Relaxed crystal structures

TiFeCoSi (F-43m), relaxed in PBE:
{"group": "F-43m", "cell": {"a": 5.72}, "sites": [["Si", "4a", 0, 0, 0], ["Ti", "4b", 0.5, 0.5, 0.5], ["Fe", "4c", 0.25, 0.25, 0.25], ["Co", "4d", 0.75, 0.75, 0.75]]}
